Relaxed structures from a DFT study of the Mo-terminated A15 Mo3Al(001) / 8.2 Cl atoms per nm² / AlMo2-terminated A15 Mo3Al(001) junction

They can include metastable forms and reference structures, such as a clean host or a free molecule. Learned potentials proposed many of the starting structures, and made any amorphous part.

The stack (Al25Cl6Mo75), relaxed in r2SCAN under constraints:
106
Lattice="6.9949 0 0 -3.4975 10.4924 0 0 0 37" pbc="T T F"
Al 0 0 6.5
Mo 4.372 0.874 6.5
Mo -0.874 2.623 6.5
Al 3.497 3.497 6.5
Mo 0.874 4.372 6.5
Mo 2.623 6.121 6.5
Al 0 6.995 6.5
Mo -2.623 7.869 6.5
Mo -0.874 9.618 6.5
Mo 1.749 1.749 7.737
Mo -1.749 5.246 7.737
Mo 1.749 8.744 7.737
Al 3.497 0 8.973
Mo 6.121 0.874 8.973
Mo 4.372 2.623 8.973
Al 0 3.497 8.973
Mo 2.623 4.372 8.973
Mo 0.874 6.121 8.973
Al 3.497 6.995 8.973
Mo -0.874 7.869 8.973
Mo -2.623 9.618 8.973
Mo 1.748 1.745 10.245
Mo -1.744 5.248 10.179
Mo 1.744 8.748 10.2
Al 6.993 0 11.43
Mo 4.369 0.867 11.428
Mo -0.868 2.624 11.417
Al 3.5 3.495 11.416
Mo 0.881 4.379 11.434
Mo 2.629 6.129 11.425
Al 0.003 7.001 11.434
Mo 4.362 7.868 11.44
Mo -0.882 9.614 11.454
Mo -1.709 5.263 12.706
Mo 1.715 8.727 12.743
Mo 1.751 1.742 12.78
Mo 6.045 0.903 13.783
Mo 4.456 2.584 13.763
Mo 2.59 4.458 13.779
Mo -2.609 9.529 13.826
Al 3.464 0.016 13.93
Al 0.037 3.47 13.898
Mo 0.896 6.12 13.906
Al 3.487 6.993 13.93
Mo -0.882 7.87 13.926
Mo 5.195 5.263 15.154
Mo 1.785 8.693 15.252
Cl 3.458 3.558 15.873
Cl 3.499 10.398 15.991
Mo -2.606 7.832 16.39
Mo 2.702 6.139 16.493
Mo -0.027 7.054 16.558
Cl -0.058 4.518 16.812
Cl 0.158 9.48 17.041
Cl 5.089 1.856 17.674
Cl 1.56 2.029 17.864
Al 5.097 5.477 17.858
Mo 2.183 8.279 18.1
Al 0.536 6.507 19.355
Al -2.964 9.919 19.395
Al 4.084 3.033 19.495
Mo 1.433 3.892 19.518
Mo 3.118 5.607 19.503
Mo -2.087 7.432 19.49
Mo -0.314 9.137 19.521
Mo 4.965 0.28 19.64
Mo -0.278 2.055 19.592
Mo 2.262 1.218 20.603
Mo -1.172 4.744 20.58
Mo 2.275 8.227 20.654
Mo 6.65 0.346 21.918
Mo 4.896 2.112 21.927
Al 0.546 2.989 21.937
Mo 3.151 3.862 21.917
Mo 1.407 5.629 21.911
Al 4.05 6.468 21.916
Mo -0.328 7.35 21.894
Mo -2.103 9.095 21.906
Al 0.511 9.961 21.967
Mo 2.284 1.229 23.078
Mo -1.208 4.725 23.067
Mo 2.293 8.221 23.115
Mo 4.908 0.359 24.395
Mo -0.337 2.106 24.388
Al 4.035 2.982 24.393
Mo 1.417 3.855 24.389
Mo 3.163 5.602 24.389
Al 0.534 6.473 24.388
Mo -2.085 7.349 24.387
Mo -0.339 9.095 24.403
Al -2.956 9.976 24.392
Mo 2.287 1.23 25.599
Mo -1.21 4.728 25.599
Mo 2.287 8.225 25.599
Mo 6.659 0.356 26.835
Mo 4.91 2.104 26.835
Al 0.539 2.979 26.835
Mo 3.162 3.853 26.835
Mo 1.413 5.602 26.835
Al 4.036 6.476 26.835
Mo -0.336 7.351 26.835
Mo -2.084 9.099 26.835
Al 0.539 9.974 26.835
Mo 2.287 1.23 28.072
Mo -1.21 4.728 28.072
Mo 2.287 8.225 28.072

The stack (Al25Cl6Mo75), relaxed in r2SCAN under constraints:
106
Lattice="6.9949 0 0 -3.4975 10.4924 0 0 0 37" pbc="T T F"
Al 0 0 6.5
Mo 4.372 0.874 6.5
Mo -0.874 2.623 6.5
Al 3.497 3.497 6.5
Mo 0.874 4.372 6.5
Mo 2.623 6.121 6.5
Al 0 6.995 6.5
Mo -2.623 7.869 6.5
Mo -0.874 9.618 6.5
Mo 1.749 1.749 7.737
Mo -1.749 5.246 7.737
Mo 1.749 8.744 7.737
Al 3.497 0 8.973
Mo 6.121 0.874 8.973
Mo 4.372 2.623 8.973
Al 0 3.497 8.973
Mo 2.623 4.372 8.973
Mo 0.874 6.121 8.973
Al 3.497 6.995 8.973
Mo -0.874 7.869 8.973
Mo -2.623 9.618 8.973
Mo 1.748 1.757 10.2
Mo -1.741 5.247 10.23
Mo 1.751 8.743 10.186
Al 0.013 0.005 11.449
Mo 4.358 0.86 11.436
Mo 6.113 2.615 11.426
Al 3.512 3.514 11.416
Mo 0.865 4.371 11.397
Mo 2.627 6.127 11.414
Al -0.011 6.983 11.426
Mo -2.617 7.873 11.441
Mo -0.866 9.616 11.474
Mo 1.77 1.735 12.73
Mo 1.74 8.77 12.665
Mo -1.734 5.261 12.85
Mo 2.56 4.396 13.749
Mo 4.407 2.532 13.798
Mo 0.974 6.084 13.754
Mo -0.898 7.938 13.848
Mo 6.104 0.879 13.873
Al 0.048 3.464 13.868
Al 3.503 7.069 13.896
Al 3.51 0.005 13.995
Mo -2.644 9.61 13.967
Cl 4.536 4.544 15.212
Mo 1.758 8.787 15.184
Mo 1.595 1.488 15.253
Cl 0.222 6.997 15.912
Mo 6.251 0.429 16.666
Mo -2.68 9.19 16.731
Al -0.129 10.183 16.66
Cl 1.759 3.583 16.774
Cl 3.412 6.673 17.23
Cl 4.728 2.447 17.373
Mo 1.586 1.338 17.876
Cl -0.857 5.045 17.927
Mo 1.726 8.43 17.873
Mo 4.358 0.558 19.167
Mo 0.935 4.018 19.214
Al -0.044 6.806 19.244
Mo -0.918 9.347 19.197
Al 3.439 10.172 19.205
Mo 6.165 2.239 19.391
Al 3.489 3.216 19.355
Mo 2.541 5.821 19.422
Mo 4.304 7.681 19.356
Mo 1.727 1.451 20.421
Mo 5.194 4.951 20.387
Mo 1.697 8.491 20.434
Mo 6.099 0.597 21.689
Mo 4.351 2.346 21.74
Al -0.006 3.247 21.719
Mo 2.593 4.096 21.75
Mo 0.834 5.867 21.7
Al 3.474 6.718 21.744
Mo -0.908 7.607 21.699
Mo -2.657 9.353 21.708
Al -0.025 10.22 21.673
Mo 1.729 1.473 22.896
Mo 5.212 4.959 22.879
Mo 1.713 8.467 22.907
Mo 4.333 0.598 24.183
Mo 6.086 2.346 24.177
Al 3.469 3.22 24.209
Mo 0.845 4.095 24.198
Mo 2.593 5.841 24.185
Al -0.033 6.713 24.188
Mo 4.348 7.594 24.186
Mo -0.901 9.341 24.185
Al 3.465 10.217 24.192
Mo 1.717 1.472 25.399
Mo 5.215 4.969 25.399
Mo 1.717 8.466 25.399
Mo 6.089 0.597 26.635
Mo 4.34 2.346 26.635
Al -0.031 3.22 26.635
Mo 2.592 4.095 26.635
Mo 0.843 5.843 26.635
Al 3.466 6.718 26.635
Mo -0.906 7.592 26.635
Mo -2.655 9.341 26.635
Al -0.031 10.215 26.635
Mo 1.717 1.472 27.872
Mo 5.215 4.969 27.872
Mo 1.717 8.466 27.872

The stack (Al28Cl6Mo84), relaxed in r2SCAN under constraints:
118
Lattice="6.9949 0 0 -3.4975 10.4924 0 0 0 37" pbc="T T F"
Al 0 0 6.5
Mo 4.372 0.874 6.5
Mo -0.874 2.623 6.5
Al 3.497 3.497 6.5
Mo 0.874 4.372 6.5
Mo 2.623 6.121 6.5
Al 0 6.995 6.5
Mo -2.623 7.869 6.5
Mo -0.874 9.618 6.5
Mo 1.749 1.749 7.737
Mo -1.749 5.246 7.737
Mo 1.749 8.744 7.737
Al 3.497 0 8.973
Mo 6.121 0.874 8.973
Mo 4.372 2.623 8.973
Al 0 3.497 8.973
Mo 2.623 4.372 8.973
Mo 0.874 6.121 8.973
Al 3.497 6.995 8.973
Mo -0.874 7.869 8.973
Mo -2.623 9.618 8.973
Mo 1.747 1.754 10.17
Mo -1.748 5.243 10.187
Mo 1.747 8.739 10.169
Mo 4.367 0.869 11.442
Mo 6.117 2.618 11.438
Mo 2.622 6.115 11.445
Al 0.007 6.978 11.434
Mo -2.619 7.871 11.429
Mo -0.871 9.619 11.447
Al -3.494 10.491 11.416
Al 3.499 3.499 11.451
Mo 0.883 4.363 11.452
Mo 1.761 1.764 12.707
Mo -1.733 5.243 12.686
Mo 1.743 8.73 12.674
Mo 6.08 0.917 13.805
Mo -2.585 9.582 13.841
Mo 4.353 2.642 13.916
Al -0.003 3.519 13.913
Al 3.49 6.947 13.868
Mo -0.845 7.87 13.865
Al 3.515 0.001 13.998
Mo 2.629 4.387 13.987
Mo 0.88 6.109 14.002
Mo 1.766 8.595 15.044
Mo 1.704 1.856 15.09
Mo 5.254 5.2 15.202
Cl 0.062 0.339 16.002
Al -2.357 7.661 16.008
Mo 5.941 2.617 16.289
Al 3.442 3.531 16.492
Mo 0.85 4.336 16.451
Mo 2.654 6.115 16.611
Mo 0.181 7.017 16.615
Cl 4.221 1.003 17.24
Cl -1.304 8.984 17.441
Cl 2.074 8.473 17.539
Mo -1.696 5.17 17.782
Cl 0.645 0.759 18.826
Mo -0.025 3.295 18.915
Mo 2.803 4.163 19.135
Mo 4.623 2.441 19.155
Mo 0.872 5.841 19.196
Al 3.568 6.697 19.218
Mo -0.884 7.535 19.389
Cl 0.202 9.94 19.709
Al 1.89 1.863 20.287
Mo -1.657 4.999 20.398
Mo 1.794 8.31 20.519
Mo 0.975 4.061 21.63
Al 3.581 10.193 21.625
Mo 4.477 0.61 21.748
Mo 6.163 2.363 21.694
Al 3.606 3.221 21.674
Mo 2.713 5.79 21.661
Al 0.093 6.644 21.748
Mo 4.437 7.566 21.673
Mo -0.826 9.239 21.864
Mo 1.82 1.417 22.853
Mo 5.336 4.919 22.915
Mo 1.839 8.429 22.913
Mo 6.198 0.559 24.139
Mo 4.453 2.314 24.149
Al 0.1 3.18 24.142
Mo 2.711 4.059 24.145
Mo 0.968 5.809 24.174
Al 3.589 6.682 24.154
Mo -0.789 7.557 24.181
Mo -2.554 9.308 24.169
Al 0.082 10.194 24.196
Mo 1.826 1.434 25.341
Mo 5.332 4.927 25.369
Mo 1.827 8.423 25.387
Mo 4.451 0.562 26.644
Mo 6.205 2.306 26.636
Al 3.577 3.177 26.643
Mo 0.96 4.05 26.637
Mo 2.707 5.799 26.644
Mo -0.802 9.303 26.65
Al 3.575 10.179 26.648
Al 0.081 6.675 26.659
Mo 4.448 7.55 26.652
Mo 1.83 1.431 27.857
Mo 5.327 4.928 27.857
Mo 1.83 8.426 27.857
Mo 6.201 0.557 29.094
Mo 4.453 2.305 29.094
Al 0.081 3.18 29.094
Mo 2.704 4.054 29.094
Mo 0.955 5.803 29.094
Al 3.578 6.677 29.094
Mo -0.793 7.551 29.094
Mo -2.542 9.3 29.094
Al 0.081 10.175 29.094
Mo 1.83 1.431 30.33
Mo 5.327 4.928 30.33
Mo 1.83 8.426 30.33

The stack (Al28Cl6Mo84), relaxed in r2SCAN under constraints:
118
Lattice="6.9949 0 0 -3.4975 10.4924 0 0 0 37" pbc="T T F"
Al 0 0 6.5
Mo 4.372 0.874 6.5
Mo -0.874 2.623 6.5
Al 3.497 3.497 6.5
Mo 0.874 4.372 6.5
Mo 2.623 6.121 6.5
Al 0 6.995 6.5
Mo -2.623 7.869 6.5
Mo -0.874 9.618 6.5
Mo 1.749 1.749 7.737
Mo -1.749 5.246 7.737
Mo 1.749 8.744 7.737
Al 3.497 0 8.973
Mo 6.121 0.874 8.973
Mo 4.372 2.623 8.973
Al 0 3.497 8.973
Mo 2.623 4.372 8.973
Mo 0.874 6.121 8.973
Al 3.497 6.995 8.973
Mo -0.874 7.869 8.973
Mo -2.623 9.618 8.973
Mo 1.746 1.748 10.163
Mo -1.749 5.254 10.185
Mo 1.747 8.737 10.187
Mo 4.366 0.856 11.439
Mo 6.117 2.615 11.423
Al 3.502 3.504 11.415
Mo 0.883 4.374 11.437
Al 0.008 6.991 11.446
Al -3.484 10.467 11.412
Mo 2.626 6.128 11.46
Mo -2.621 7.861 11.461
Mo -0.874 9.609 11.456
Mo 1.748 1.761 12.675
Mo -1.751 5.26 12.688
Mo 1.744 8.732 12.706
Mo 6.115 0.887 13.765
Al 0.006 3.549 13.838
Mo 4.317 2.593 13.863
Mo 2.61 4.376 13.91
Mo -0.864 7.835 13.921
Mo -2.634 9.614 13.933
Mo 0.894 6.125 13.972
Al 3.519 6.962 13.967
Al -0.033 10.476 13.959
Mo 1.668 1.857 15.031
Mo -1.694 5.224 15.208
Mo 1.841 8.715 15.172
Al 5.876 2.632 15.923
Al 3.447 3.607 16.355
Cl -3.147 9.891 16.355
Mo 0.829 4.337 16.45
Mo 2.65 6.101 16.541
Al 0.093 6.991 16.466
Mo -2.464 7.635 16.467
Cl 0.579 10.255 16.617
Cl 0.488 1.991 17.481
Mo -1.622 5.346 17.786
Mo 1.708 8.514 17.876
Cl 3.638 2.217 18.261
Mo -0.785 7.767 19.045
Mo 1.037 6.032 19.071
Al 3.622 7.037 19.063
Mo 2.954 4.383 19.178
Cl -1.423 10.163 19.181
Cl 5.645 0.223 19.295
Mo 0.125 3.516 19.257
Mo 2.006 1.956 20.172
Mo -1.596 5.26 20.285
Mo 1.844 8.57 20.368
Mo 4.592 0.775 21.627
Al 3.737 3.441 21.59
Mo 1.084 4.346 21.607
Mo 2.805 6.076 21.565
Al 0.152 6.927 21.568
Mo -2.442 7.81 21.645
Mo -0.706 9.535 21.555
Al -3.285 10.436 21.648
Mo -0.679 2.574 21.662
Mo 1.946 1.719 22.726
Mo -1.541 5.177 22.822
Mo 1.927 8.68 22.826
Mo 6.306 0.806 24.077
Mo 4.55 2.558 24.068
Al 0.197 3.431 24.083
Mo 2.813 4.307 24.053
Mo 1.062 6.072 24.067
Al 3.686 6.93 24.072
Mo -0.678 7.809 24.075
Mo -2.43 9.561 24.073
Al 0.173 10.437 24.05
Mo 1.939 1.686 25.256
Mo -1.559 5.183 25.278
Mo 1.939 8.695 25.274
Mo 4.558 0.815 26.547
Mo -0.685 2.565 26.544
Mo 1.066 4.316 26.546
Mo -2.434 7.813 26.546
Mo -0.683 9.56 26.55
Al 3.682 3.437 26.55
Mo 2.815 6.062 26.551
Al 0.191 6.937 26.556
Al -3.305 10.438 26.562
Mo 1.938 1.691 27.761
Mo -1.56 5.189 27.761
Mo 1.938 8.686 27.761
Mo 6.31 0.817 28.998
Mo 4.561 2.566 28.998
Al 0.189 3.44 28.998
Mo 2.812 4.314 28.998
Mo 1.063 6.063 28.998
Al 3.686 6.938 28.998
Mo -0.685 7.812 28.998
Mo -2.434 9.561 28.998
Al 0.189 10.435 28.998
Mo 1.938 1.691 30.234
Mo -1.56 5.189 30.234
Mo 1.938 8.686 30.234

The stack (Al26Cl6Mo78), relaxed in r2SCAN under constraints:
110
Lattice="6.9949 0 0 -3.4975 10.4924 0 0 0 37" pbc="T T F"
Al 0 0 6.5
Mo 4.372 0.874 6.5
Mo -0.874 2.623 6.5
Al 3.497 3.497 6.5
Mo 0.874 4.372 6.5
Mo 2.623 6.121 6.5
Al 0 6.995 6.5
Mo -2.623 7.869 6.5
Mo -0.874 9.618 6.5
Mo 1.749 1.749 7.737
Mo -1.749 5.246 7.737
Mo 1.749 8.744 7.737
Al 3.497 0 8.973
Mo 6.121 0.874 8.973
Mo 4.372 2.623 8.973
Al 0 3.497 8.973
Mo 2.623 4.372 8.973
Mo 0.874 6.121 8.973
Al 3.497 6.995 8.973
Mo -0.874 7.869 8.973
Mo -2.623 9.618 8.973
Mo 1.749 1.746 10.187
Mo 5.239 5.248 10.185
Mo 1.742 8.735 10.229
Al 6.965 0.001 11.389
Mo 4.358 0.885 11.418
Mo 6.111 2.633 11.416
Al 3.491 3.503 11.448
Mo 0.884 4.376 11.437
Mo 2.634 6.115 11.445
Al 0.029 7 11.432
Mo -0.876 9.612 11.42
Mo -2.618 7.865 11.453
Mo 1.732 1.743 12.706
Mo -1.723 5.255 12.681
Mo 1.774 8.738 12.827
Mo -2.662 9.58 13.728
Al 3.455 0.016 13.833
Mo 6.121 0.957 13.826
Al -0.014 3.509 13.83
Mo -0.913 7.755 13.835
Mo 4.346 2.584 13.897
Mo 0.881 6.083 13.92
Al 3.504 6.898 13.934
Mo 2.645 4.319 13.975
Mo 1.696 1.9 15.194
Mo 5.236 5.066 15.228
Cl 2.382 9.493 15.292
Cl -1.229 9.375 15.676
Al 5.979 2.533 16.082
Mo 1.004 4.38 16.155
Al -0.015 6.715 16.505
Mo 3.165 5.887 16.573
Mo 3.545 3.606 17.222
Cl 2.964 1.16 17.354
Cl 3.953 7.823 17.746
Cl 0.573 8.473 17.8
Mo -1.094 4.587 17.907
Mo 0.884 2.424 18.01
Cl 6.679 0.175 18.162
Mo 5.143 1.998 18.793
Mo 1.489 5.139 18.78
Al 3.364 7.206 20.024
Mo 4.203 4.592 20.089
Al 3.285 0.167 20.249
Mo 2.457 2.83 20.214
Al -0.18 3.631 20.237
Mo -0.977 6.226 20.229
Mo 0.718 8.046 20.231
Mo 0.712 1.07 20.335
Mo 2.37 9.782 20.377
Mo 1.608 5.446 21.325
Mo -1.931 8.914 21.337
Mo 5.043 1.928 21.379
Al 3.335 3.698 22.63
Mo -1.046 4.572 22.63
Mo 4.185 6.316 22.622
Mo 2.46 8.036 22.643
Al 6.824 0.18 22.708
Mo 2.46 1.072 22.689
Mo 0.703 2.816 22.67
Al -0.167 7.188 22.658
Mo 0.701 9.809 22.691
Mo 1.581 5.427 23.826
Mo -1.92 8.922 23.817
Mo 5.066 1.941 23.856
Mo 0.705 1.065 25.143
Mo 2.452 2.814 25.131
Al -0.176 3.692 25.136
Mo 4.193 4.563 25.126
Mo -1.057 6.309 25.125
Al 3.323 7.18 25.124
Mo 0.699 8.05 25.14
Mo 2.45 9.798 25.138
Al 3.322 0.182 25.152
Mo 5.071 1.936 26.341
Mo 1.574 5.434 26.341
Mo -1.924 8.931 26.341
Al 6.82 0.188 27.578
Mo 2.448 1.062 27.578
Mo 0.699 2.811 27.578
Al 3.322 3.685 27.578
Mo -1.049 4.559 27.578
Mo 4.197 6.308 27.578
Al -0.175 7.183 27.578
Mo 2.448 8.057 27.578
Mo 0.699 9.806 27.578
Mo 5.071 1.936 28.814
Mo 1.574 5.434 28.814
Mo -1.924 8.931 28.814

The stack (Al27Cl6Mo81), relaxed in r2SCAN under constraints:
114
Lattice="6.9949 0 0 -3.4975 10.4924 0 0 0 37" pbc="T T F"
Al 0 0 6.5
Mo 4.372 0.874 6.5
Mo -0.874 2.623 6.5
Al 3.497 3.497 6.5
Mo 0.874 4.372 6.5
Mo 2.623 6.121 6.5
Al 0 6.995 6.5
Mo -2.623 7.869 6.5
Mo -0.874 9.618 6.5
Mo 1.749 1.749 7.737
Mo -1.749 5.246 7.737
Mo 1.749 8.744 7.737
Al 3.497 0 8.973
Mo 6.121 0.874 8.973
Mo 4.372 2.623 8.973
Al 0 3.497 8.973
Mo 2.623 4.372 8.973
Mo 0.874 6.121 8.973
Al 3.497 6.995 8.973
Mo -0.874 7.869 8.973
Mo -2.623 9.618 8.973
Mo 1.747 1.749 10.178
Mo 5.245 5.247 10.184
Mo 1.749 8.743 10.176
Al 0.001 0.007 11.439
Mo 4.372 0.867 11.447
Mo 6.102 2.615 11.424
Al 3.492 3.495 11.421
Mo 0.872 4.377 11.428
Mo 2.618 6.126 11.424
Al -0.005 7.001 11.437
Mo -2.615 7.876 11.437
Mo -0.878 9.621 11.441
Mo 1.731 1.76 12.725
Mo 5.236 5.247 12.701
Mo 1.768 8.738 12.701
Al -0.054 3.493 13.809
Al 3.541 7.009 13.849
Mo 6.079 0.824 13.934
Mo 4.295 2.629 13.896
Mo 2.628 4.404 13.894
Mo 0.868 6.101 13.902
Mo -0.826 7.855 13.937
Mo -2.613 9.626 13.917
Al -0.022 10.484 13.884
Mo 1.73 8.618 15.126
Mo 1.696 1.921 15.165
Mo -1.736 5.276 15.273
Al 5.874 2.619 16.052
Mo 0.897 4.28 16.135
Mo 2.653 6.259 16.185
Mo -2.419 7.854 16.271
Cl -1.978 10.248 16.332
Cl 5.447 0.187 16.376
Mo 3.5 3.798 16.69
Al 0.004 6.779 16.67
Cl 2.756 1.906 18.016
Mo -0.715 4.234 18.325
Mo 4.647 6.112 18.276
Mo 1.752 5.283 18.493
Al 2.657 7.791 18.458
Cl 0.493 9.346 18.69
Cl 5.718 1.834 18.953
Cl -2.528 10.122 19.425
Mo 3.683 3.613 19.522
Mo 0.017 7.039 19.479
Mo 2.791 6.293 20.828
Al 1.905 1.945 20.946
Mo 1.018 4.501 20.935
Al -1.627 5.383 20.856
Mo -2.507 7.99 20.864
Mo -0.621 9.778 20.945
Al 1.906 8.883 21.048
Mo 4.485 1.037 21.114
Mo -0.7 2.845 21.073
Mo 0.168 0.162 22.055
Mo 3.624 3.675 22.098
Mo 0.139 7.129 22.051
Al -1.598 8.904 23.335
Mo 2.772 1.054 23.401
Al 5.407 1.913 23.434
Mo 1.031 2.801 23.403
Mo -0.734 4.553 23.39
Al 1.901 5.424 23.363
Mo 4.529 6.279 23.353
Mo 2.778 8.023 23.403
Mo 1.025 9.777 23.43
Mo 0.154 0.152 24.539
Mo 3.647 3.669 24.578
Mo 0.148 7.172 24.557
Mo -2.473 8.034 25.841
Mo 4.524 1.035 25.861
Al 1.898 1.909 25.874
Mo -0.717 2.787 25.867
Mo 1.028 4.541 25.859
Al -1.597 5.416 25.864
Mo 2.774 6.284 25.851
Al 1.902 8.905 25.881
Mo -0.73 9.776 25.853
Mo 0.151 0.164 27.068
Mo 3.648 3.661 27.068
Mo 0.151 7.158 27.068
Mo 2.774 1.038 28.304
Al 5.397 1.912 28.304
Mo 1.025 2.787 28.304
Mo -0.724 4.535 28.304
Al 1.9 5.41 28.304
Mo 4.523 6.284 28.304
Mo 2.774 8.033 28.304
Al -1.598 8.907 28.304
Mo 1.025 9.782 28.304
Mo 0.151 0.164 29.541
Mo 3.648 3.661 29.541
Mo 0.151 7.158 29.541

The stack (Al24Cl6Mo72), relaxed in r2SCAN under constraints:
102
Lattice="6.9949 0 0 -3.4975 10.4924 0 0 0 37" pbc="T T F"
Al 0 0 6.5
Mo 4.372 0.874 6.5
Mo -0.874 2.623 6.5
Al 3.497 3.497 6.5
Mo 0.874 4.372 6.5
Mo 2.623 6.121 6.5
Al 0 6.995 6.5
Mo -2.623 7.869 6.5
Mo -0.874 9.618 6.5
Mo 1.749 1.749 7.737
Mo -1.749 5.246 7.737
Mo 1.749 8.744 7.737
Al 3.497 0 8.973
Mo 6.121 0.874 8.973
Mo 4.372 2.623 8.973
Al 0 3.497 8.973
Mo 2.623 4.372 8.973
Mo 0.874 6.121 8.973
Al 3.497 6.995 8.973
Mo -0.874 7.869 8.973
Mo -2.623 9.618 8.973
Mo 1.75 1.745 10.174
Mo -1.748 5.254 10.184
Mo 1.747 8.743 10.246
Mo 4.369 0.879 11.427
Mo -0.866 2.623 11.427
Al 3.501 3.496 11.441
Mo 0.873 4.367 11.429
Mo 2.625 6.116 11.432
Al 0.01 7.003 11.435
Mo 4.37 7.866 11.426
Mo -0.878 9.622 11.424
Al 3.486 10.484 11.435
Mo 1.767 1.733 12.713
Mo 5.235 5.255 12.703
Mo 1.751 8.743 12.797
Mo 6.089 0.96 13.815
Mo 2.583 4.43 13.846
Mo 0.904 6.048 13.813
Mo -0.966 7.905 13.793
Mo -2.547 9.593 13.805
Mo 4.415 2.578 13.859
Al 0.013 3.495 13.942
Al 0.041 10.465 13.941
Al 3.471 7.018 13.962
Mo 1.753 1.684 15.089
Mo -1.73 5.241 15.131
Cl 0.049 0.099 15.977
Cl 3.518 3.608 16.023
Cl -0.129 6.978 15.96
Cl 3.192 0.41 17.257
Cl -0.357 3.93 17.34
Cl 3.291 7.294 17.36
Mo 4.953 5.64 18.122
Al 6.689 0.397 19.388
Al 3.181 3.887 19.377
Al -0.281 7.408 19.365
Mo 4.114 1.315 19.482
Mo 5.73 2.955 19.485
Mo 0.614 4.852 19.493
Mo 2.285 6.436 19.491
Mo 4.161 8.33 19.478
Mo -1.227 9.985 19.479
Mo 1.439 2.146 20.504
Mo 1.454 9.142 20.503
Mo 4.947 5.648 20.573
Al 3.195 0.399 21.843
Al -0.296 3.89 21.847
Al 3.189 7.404 21.845
Mo 5.819 1.271 21.882
Mo 4.069 3.032 21.884
Mo 2.334 4.774 21.88
Mo 0.559 6.519 21.879
Mo -1.176 8.259 21.879
Mo -2.924 10.022 21.88
Mo 1.444 2.145 23.007
Mo 1.449 9.148 23.007
Mo 4.944 5.646 23.057
Al 6.693 0.4 24.344
Mo 4.071 1.275 24.33
Mo 5.822 3.021 24.334
Al 3.193 3.895 24.347
Mo 0.574 4.77 24.335
Mo 2.319 6.524 24.334
Al -0.3 7.399 24.345
Mo 4.066 8.272 24.332
Mo -1.178 10.018 24.33
Mo 1.447 2.149 25.541
Mo 4.944 5.647 25.541
Mo 1.447 9.144 25.541
Al 3.196 0.4 26.778
Mo 5.819 1.275 26.778
Mo 4.07 3.024 26.778
Al -0.302 3.898 26.778
Mo 2.321 4.772 26.778
Mo 0.573 6.521 26.778
Al 3.196 7.395 26.778
Mo -1.176 8.27 26.778
Mo -2.925 10.018 26.778
Mo 1.447 2.149 28.014
Mo 4.944 5.647 28.014
Mo 1.447 9.144 28.014

One of the parted halves (Al14Cl3Mo41), relaxed in r2SCAN with the first 21 atoms held:
58
Lattice="6.9949 0 0 -3.4975 10.4924 0 0 0 37" pbc="T T F"
Al 0 0 6.5
Mo 4.372 0.874 6.5
Mo -0.874 2.623 6.5
Al 3.497 3.497 6.5
Mo 0.874 4.372 6.5
Mo 2.623 6.121 6.5
Al 0 6.995 6.5
Mo -2.623 7.869 6.5
Mo -0.874 9.618 6.5
Mo 1.749 1.749 7.737
Mo -1.749 5.246 7.737
Mo 1.749 8.744 7.737
Al 3.497 0 8.973
Mo 6.121 0.874 8.973
Mo 4.372 2.623 8.973
Al 0 3.497 8.973
Mo 2.623 4.372 8.973
Mo 0.874 6.121 8.973
Al 3.497 6.995 8.973
Mo -0.874 7.869 8.973
Mo -2.623 9.618 8.973
Mo 1.745 1.747 10.181
Mo -1.748 5.248 10.174
Mo 1.756 8.747 10.18
Mo 6.116 2.604 11.426
Al 3.496 3.478 11.423
Mo 0.882 4.368 11.415
Mo 2.62 6.122 11.424
Al 0.005 7.012 11.426
Mo -2.618 7.885 11.441
Mo 4.373 0.852 11.465
Mo -0.872 9.63 11.481
Al -3.478 10.482 11.461
Mo 5.244 5.242 12.607
Mo 1.763 1.741 12.728
Mo 1.748 8.748 12.73
Al -0.003 3.495 13.831
Mo 6.096 0.884 13.859
Mo 4.369 2.63 13.907
Mo 2.624 4.389 13.884
Mo 0.866 6.1 13.887
Al 3.513 7.006 13.853
Mo -0.861 7.869 13.935
Al 3.518 0.008 14.064
Mo -2.632 9.694 14.061
Mo 5.24 5.228 15.082
Mo 1.807 8.673 15.106
Mo 1.595 1.772 15.154
Mo 6.004 2.702 16.219
Mo -2.523 7.731 16.248
Al 3.41 3.483 16.35
Mo 0.769 4.329 16.254
Mo 2.707 6.122 16.279
Al 0.057 6.951 16.365
Cl -2.552 10.224 16.639
Mo 5.229 5.212 17.423
Cl -0.192 3.512 18.503
Cl 3.667 6.852 18.553

One of the parted halves (Al14Cl3Mo43), relaxed in r2SCAN with the first 15 atoms held:
60
Lattice="6.9949 0 0 -3.4975 10.4924 0 0 0 37" pbc="T T F"
Mo 1.704 1.789 27.575
Mo 5.201 5.286 27.575
Mo 1.704 8.783 27.575
Al 3.452 0.04 28.812
Mo 6.076 0.914 28.812
Mo 4.327 2.663 28.812
Al -0.045 3.537 28.812
Mo 2.578 4.412 28.812
Mo 0.829 6.16 28.812
Al 3.452 7.035 28.812
Mo -0.919 7.909 28.812
Mo -2.668 9.658 28.812
Mo 1.704 1.789 30.049
Mo 5.201 5.286 30.049
Mo 1.704 8.783 30.049
Cl 3.549 3.445 16.933
Cl -0.162 7.284 16.918
Cl 5.505 0.266 18.99
Al -0.004 3.626 18.988
Mo 2.633 4.412 19.041
Mo 0.718 6.254 19.043
Al 3.43 6.994 18.986
Mo 4.429 2.8 19.148
Mo -0.99 7.864 19.142
Al 1.878 1.894 20.026
Mo 5.179 5.289 20.1
Mo 1.604 8.627 20.14
Mo 0.027 0.056 21.101
Mo 4.338 0.941 21.274
Mo 2.581 6.171 21.446
Mo 4.31 7.956 21.432
Mo -0.94 9.676 21.428
Mo -0.898 2.701 21.486
Al 3.445 3.543 21.482
Mo 0.865 4.401 21.454
Al -0.077 6.995 21.503
Mo 1.682 1.759 22.629
Mo 5.192 5.275 22.632
Mo 1.716 8.796 22.575
Mo 6.08 0.892 23.816
Mo -2.681 9.665 23.848
Al 3.469 0.057 23.85
Mo 4.337 2.664 23.883
Al -0.034 3.541 23.918
Mo 2.59 4.426 23.908
Mo 0.831 6.165 23.918
Al 3.452 7.043 23.902
Mo -0.922 7.921 23.904
Mo 1.701 1.775 25.07
Mo 5.203 5.297 25.099
Mo 1.701 8.794 25.077
Al 6.941 0.04 26.351
Mo 4.317 0.916 26.355
Mo 6.071 2.655 26.359
Al 3.453 3.532 26.366
Mo 0.836 4.409 26.374
Mo 2.581 6.16 26.377
Al -0.041 7.039 26.38
Mo 4.329 7.912 26.366
Mo -0.923 9.66 26.353
